Relaxed surfaces of Nb12S32Sc2Pd7Mo8Se8 (R3m)

Miller indices refer to the conventional cell with roughly a = 6.7 Å, c = 101.2 Å. A slab's termination, or an adsorbate's site, needn't be the most stable one. Unless it was free, the lattice is the bulk crystal's, which may come from another functional.

A (0001) slab with O added as an adsorbate (Mo8Nb12OPd7S32Sc2Se8), relaxed in r2SCAN with the first 36 atoms held:
70
Lattice="6.6839 0 0 -3.3419 5.7884 0 0 0 46.2131" pbc="T T F"
Se 0 0 6.195
Se 3.342 0.002 6.207
Se 1.672 2.893 6.207
Se 5.011 2.893 6.207
Mo 1.663 0.96 7.859
Mo 5.02 0.96 7.859
Mo 0 3.859 7.858
Mo 3.342 3.868 7.859
S 0 0 9.356
S -1.668 2.896 9.359
S 1.668 2.896 9.359
S 0 5.785 9.359
Pd 3.342 0.13 11.669
Pd 1.783 2.829 11.669
Pd 4.901 2.829 11.669
S 0 3.859 13.032
S 1.609 0.929 13.138
S 5.075 0.929 13.138
S 3.342 3.93 13.138
Nb -1.652 2.905 14.64
Nb 1.652 2.905 14.64
Nb 0 5.766 14.64
Nb 0 0 14.686
S 1.691 0.977 16.248
S 4.992 0.977 16.248
S 3.342 3.835 16.248
S 0 3.859 16.19
Sc 0 0 17.926
S 0 1.942 19.588
S 3.342 1.929 19.573
S -1.66 4.817 19.588
S 1.66 4.817 19.588
Nb 0 0 21.151
Nb 3.342 0.062 21.151
Nb 1.725 2.863 21.151
Nb 4.959 2.863 21.151
S 0 1.942 22.715
S 3.342 1.929 22.733
S -1.66 4.817 22.715
S 1.66 4.817 22.715
Sc 0 0 24.375
S 1.69 0.976 26.056
S 4.994 0.976 26.056
S 3.342 3.837 26.056
S 0 3.859 26.111
Nb 0 0 27.622
Nb -1.654 2.904 27.662
Nb 1.654 2.904 27.662
Nb 0 5.769 27.662
S 1.612 0.931 29.169
S 5.072 0.931 29.169
S 3.342 3.927 29.169
S 0 3.859 29.254
Pd 3.342 0.101 30.63
Pd 1.758 2.844 30.63
Pd 4.926 2.844 30.63
S -1.643 2.91 32.942
S 1.643 2.91 32.942
S 0 5.756 32.942
S 0 0 32.959
Mo 1.703 0.983 34.419
Mo 4.981 0.983 34.419
Mo 3.342 3.822 34.419
Mo 0 3.859 34.486
Se 0 0 35.962
Se 3.342 0.101 36.142
Se 1.758 2.844 36.142
Se 4.925 2.844 36.142
Pd 0 3.859 37.457
O 0 0 37.612

A (0001) slab with O added as an adsorbate (Mo8Nb12OPd7S32Sc2Se8), relaxed in r2SCAN with the first 36 atoms held:
70
Lattice="6.6839 0 0 -3.3419 5.7884 0 0 0 46.2131" pbc="T T F"
Se 0 0 6.195
Se 3.342 0.002 6.207
Se 1.672 2.893 6.207
Se 5.011 2.893 6.207
Mo 1.663 0.96 7.859
Mo 5.02 0.96 7.859
Mo 0 3.859 7.858
Mo 3.342 3.868 7.859
S 0 0 9.356
S -1.668 2.896 9.359
S 1.668 2.896 9.359
S 0 5.785 9.359
Pd 3.342 0.13 11.669
Pd 1.783 2.829 11.669
Pd 4.901 2.829 11.669
S 0 3.859 13.032
S 1.609 0.929 13.138
S 5.075 0.929 13.138
S 3.342 3.93 13.138
Nb -1.652 2.905 14.64
Nb 1.652 2.905 14.64
Nb 0 5.766 14.64
Nb 0 0 14.686
S 1.691 0.977 16.248
S 4.992 0.977 16.248
S 3.342 3.835 16.248
S 0 3.859 16.19
Sc 0 0 17.926
S 0 1.942 19.588
S 3.342 1.929 19.573
S -1.66 4.817 19.588
S 1.66 4.817 19.588
Nb 0 0 21.151
Nb 3.342 0.062 21.151
Nb 1.725 2.863 21.151
Nb 4.959 2.863 21.151
S 0 1.942 22.715
S 3.342 1.93 22.733
S -1.66 4.818 22.715
S 1.66 4.818 22.715
Sc -3.342 5.788 24.376
S 1.691 0.974 26.056
S 4.993 0.974 26.056
S 3.342 3.837 26.057
S 0 3.857 26.113
Nb 0 0.001 27.623
Nb -1.653 2.902 27.664
Nb 1.653 2.902 27.664
Nb 0 5.767 27.664
S 1.613 0.928 29.171
S 5.071 0.928 29.171
S 3.342 3.927 29.165
S 0 3.857 29.26
Pd 3.342 0.101 30.639
Pd 1.765 2.844 30.627
Pd 4.919 2.844 30.627
S -1.654 2.908 32.937
S 1.654 2.908 32.937
S 3.342 5.771 32.903
S 0 5.767 32.962
Mo 1.631 0.979 34.414
Mo 5.053 0.979 34.414
Mo 3.342 3.858 34.424
Mo 0 3.822 34.462
Se 3.342 0.101 36
Se 1.753 2.835 36.138
Se 4.93 2.835 36.138
Se 3.342 5.78 36.085
Pd 0 3.874 37.422
O 3.342 0.502 37.65

A (0001) slab with O added as an adsorbate (Mo8Nb12OPd7S32Sc2Se8), relaxed in r2SCAN with the first 33 atoms held:
70
Lattice="6.6839 0 0 -3.3419 5.7884 0 0 0 46.2131" pbc="T T F"
Pd 0 3.859 6.289
Se 0 0 7.644
Se 3.342 0.102 7.607
Se 1.759 2.843 7.607
Se 4.925 2.843 7.607
Mo 0 3.859 9.243
Mo 1.652 0.954 9.307
Mo 5.032 0.954 9.307
Mo 3.342 3.881 9.307
S 0 0 10.823
S -1.645 2.909 10.771
S 1.645 2.909 10.771
S 0 5.759 10.771
Pd 3.342 0.1 13.087
Pd 1.758 2.844 13.087
Pd 4.926 2.844 13.087
S 1.612 0.931 14.546
S 5.072 0.931 14.546
S 0 3.859 14.457
S 3.342 3.927 14.546
Nb 0 0 16.092
Nb -1.652 2.905 16.052
Nb 1.652 2.905 16.052
Nb 0 5.767 16.052
S 0 3.859 17.605
S 1.69 0.976 17.658
S 4.994 0.976 17.658
S 3.342 3.837 17.658
Sc 0 0 19.338
S 0 1.942 20.999
S 3.342 1.929 20.983
S -1.66 4.818 20.999
S 1.66 4.818 20.999
Nb 0 0 22.563
Nb 3.342 0.062 22.563
Nb 1.725 2.863 22.563
Nb 4.959 2.863 22.563
S 0 1.942 24.127
S 3.342 1.929 24.144
S -1.66 4.817 24.127
S 1.66 4.817 24.127
Sc 0 0 25.787
S 1.691 0.976 27.469
S 4.993 0.976 27.469
S 3.342 3.836 27.469
S 0 3.859 27.527
Nb 0 0 29.033
Nb -1.653 2.904 29.077
Nb 1.653 2.904 29.077
Nb 0 5.768 29.077
S 1.61 0.93 30.58
S 5.074 0.93 30.58
S 3.342 3.929 30.58
S 0 3.859 30.676
Pd 3.342 0.113 32.044
Pd 1.769 2.838 32.044
Pd 4.915 2.838 32.044
S 0 0 34.407
S -1.66 2.901 34.355
S 1.66 2.901 34.355
S 0 5.776 34.355
Mo 1.707 0.985 35.86
Mo 4.977 0.985 35.86
Mo 3.342 3.818 35.86
Mo 0 3.859 35.878
Se 0 0 37.41
Se 3.342 0.005 37.539
Se 1.675 2.892 37.539
Se 5.009 2.892 37.539
O 0 0 39.048

A (0001) slab with O added as an adsorbate (Mo8Nb12OPd7S32Sc2Se8), relaxed in r2SCAN with the first 33 atoms held:
70
Lattice="6.6839 0 0 -3.3419 5.7884 0 0 0 46.2131" pbc="T T F"
Pd 0 3.859 6.289
Se 0 0 7.644
Se 3.342 0.102 7.607
Se 1.759 2.843 7.607
Se 4.925 2.843 7.607
Mo 0 3.859 9.243
Mo 1.652 0.954 9.307
Mo 5.032 0.954 9.307
Mo 3.342 3.881 9.307
S 0 0 10.823
S -1.645 2.909 10.771
S 1.645 2.909 10.771
S 0 5.759 10.771
Pd 3.342 0.1 13.087
Pd 1.758 2.844 13.087
Pd 4.926 2.844 13.087
S 1.612 0.931 14.546
S 5.072 0.931 14.546
S 0 3.859 14.457
S 3.342 3.927 14.546
Nb 0 0 16.092
Nb -1.652 2.905 16.052
Nb 1.652 2.905 16.052
Nb 0 5.767 16.052
S 0 3.859 17.605
S 1.69 0.976 17.658
S 4.994 0.976 17.658
S 3.342 3.837 17.658
Sc 0 0 19.338
S 0 1.942 20.999
S 3.342 1.929 20.983
S -1.66 4.818 20.999
S 1.66 4.818 20.999
Nb 0 0 22.562
Nb 3.342 0.062 22.563
Nb 1.725 2.863 22.563
Nb 4.959 2.863 22.563
S 0 1.942 24.126
S 3.342 1.929 24.145
S -1.66 4.817 24.126
S 1.66 4.817 24.126
Sc 0 0 25.783
S 1.679 0.969 27.471
S 5.005 0.969 27.471
S 3.342 3.85 27.471
S 0 3.859 27.492
Nb 0 0 29.066
Nb -1.664 2.898 29.056
Nb 1.664 2.898 29.056
Nb 0 5.781 29.056
S 0 3.859 30.536
S 1.638 0.946 30.613
S 5.045 0.946 30.613
S 3.342 3.896 30.613
Pd -1.562 2.957 32.035
Pd 1.562 2.957 32.035
Pd 0 5.663 32.035
S 0 0 34.386
S -1.572 2.951 34.351
S 1.572 2.951 34.351
S 0 5.674 34.351
Mo 1.606 0.927 35.923
Mo 5.077 0.927 35.923
O 3.342 1.929 35.889
Mo 0 3.859 35.91
Mo 3.342 3.933 35.923
Se 0 0 37.639
Se -1.59 2.941 37.621
Se 1.59 2.941 37.621
Se 0 5.695 37.621

A (0001) slab with O2H added as an adsorbate (HMo8Nb12O2Pd7S32Sc2Se8), relaxed in r2SCAN with the first 36 atoms held:
72
Lattice="6.6839 0 0 -3.3419 5.7884 0 0 0 46.2131" pbc="T T F"
Se 0 0 6.195
Se 3.342 0.002 6.207
Se 1.672 2.893 6.207
Se 5.011 2.893 6.207
Mo 1.663 0.96 7.859
Mo 5.02 0.96 7.859
Mo 0 3.859 7.858
Mo 3.342 3.868 7.859
S 0 0 9.356
S -1.668 2.896 9.359
S 1.668 2.896 9.359
S 0 5.785 9.359
Pd 3.342 0.13 11.669
Pd 1.783 2.829 11.669
Pd 4.901 2.829 11.669
S 0 3.859 13.032
S 1.609 0.929 13.138
S 5.075 0.929 13.138
S 3.342 3.93 13.138
Nb -1.652 2.905 14.64
Nb 1.652 2.905 14.64
Nb 0 5.766 14.64
Nb 0 0 14.686
S 1.691 0.977 16.248
S 4.992 0.977 16.248
S 3.342 3.835 16.248
S 0 3.859 16.19
Sc 0 0 17.926
S 0 1.942 19.588
S 3.342 1.929 19.573
S -1.66 4.817 19.588
S 1.66 4.817 19.588
Nb 0 0 21.151
Nb 3.342 0.062 21.151
Nb 1.725 2.863 21.151
Nb 4.959 2.863 21.151
S 0 1.942 22.716
S 3.342 1.929 22.733
S -1.66 4.817 22.715
S 1.661 4.818 22.716
Sc -3.339 5.787 24.373
S 1.692 0.972 26.057
S 5.002 0.972 26.058
S 3.348 3.838 26.057
S 0.006 3.857 26.104
Nb -3.336 5.786 27.634
Nb -1.651 2.9 27.66
Nb 1.663 2.9 27.66
Nb 0.006 5.77 27.66
S 1.624 0.932 29.177
S 5.073 0.931 29.176
S 0.006 3.857 29.22
S 3.348 3.918 29.177
Pd 3.35 0.028 30.608
Pd 1.703 2.876 30.609
Pd 4.994 2.875 30.607
S -1.634 2.905 32.945
S 1.658 2.903 32.948
S -3.33 5.785 32.887
S 0.01 5.759 32.947
Mo 5.046 0.949 34.391
Mo 1.662 0.951 34.396
Mo 3.352 3.878 34.393
Mo 0.017 3.857 34.485
Se 3.356 0.099 36.101
Se 1.777 2.838 36.107
Se 4.943 2.844 36.093
Se -3.332 5.784 36.066
Pd 0.011 3.864 37.456
O -0.195 3.757 39.442
O 0.962 4.347 39.992
H 0.626 5.198 40.314

A (0001) slab with O2H added as an adsorbate (HMo8Nb12O2Pd7S32Sc2Se8), relaxed in r2SCAN with the first 36 atoms held:
72
Lattice="6.6839 0 0 -3.3419 5.7884 0 0 0 46.2131" pbc="T T F"
Se 0 0 6.195
Se 3.342 0.002 6.207
Se 1.672 2.893 6.207
Se 5.011 2.893 6.207
Mo 1.663 0.96 7.859
Mo 5.02 0.96 7.859
Mo 0 3.859 7.858
Mo 3.342 3.868 7.859
S 0 0 9.356
S -1.668 2.896 9.359
S 1.668 2.896 9.359
S 0 5.785 9.359
Pd 3.342 0.13 11.669
Pd 1.783 2.829 11.669
Pd 4.901 2.829 11.669
S 0 3.859 13.032
S 1.609 0.929 13.138
S 5.075 0.929 13.138
S 3.342 3.93 13.138
Nb -1.652 2.905 14.64
Nb 1.652 2.905 14.64
Nb 0 5.766 14.64
Nb 0 0 14.686
S 1.691 0.977 16.248
S 4.992 0.977 16.248
S 3.342 3.835 16.248
S 0 3.859 16.19
Sc 0 0 17.926
S 0 1.942 19.588
S 3.342 1.929 19.573
S -1.66 4.817 19.588
S 1.66 4.817 19.588
Nb 0 0 21.151
Nb 3.342 0.062 21.151
Nb 1.725 2.863 21.151
Nb 4.959 2.863 21.151
S 0 1.942 22.715
S 3.342 1.929 22.733
S -1.661 4.818 22.716
S 1.66 4.817 22.715
Sc 6.681 0 24.376
S 1.686 0.976 26.057
S 4.989 0.976 26.056
S 3.337 3.836 26.057
S -0.005 3.858 26.116
Nb 6.679 0 27.623
Nb -1.659 2.903 27.667
Nb 1.648 2.904 27.666
Nb -0.005 5.769 27.665
S 1.605 0.929 29.168
S 5.067 0.929 29.168
S 3.336 3.927 29.169
S -0.005 3.86 29.265
Pd 3.335 0.112 30.628
Pd 1.758 2.838 30.624
Pd 4.916 2.836 30.622
S -0.002 0.02 32.947
S 1.66 2.898 32.949
S 5.005 2.897 32.939
S 3.328 0.009 32.95
Mo 1.657 0.962 34.439
Mo -0.015 3.869 34.428
Mo 3.343 3.884 34.43
Mo 5.009 0.959 34.452
Se 1.673 2.926 36.086
Se 5.004 2.905 36.094
Se 0.037 5.758 36.141
Se 3.322 5.782 36.125
Pd 1.31 4.437 37.964
O 1.13 5.765 39.406
O 1.786 5.003 40.409
H 2.665 5.414 40.441
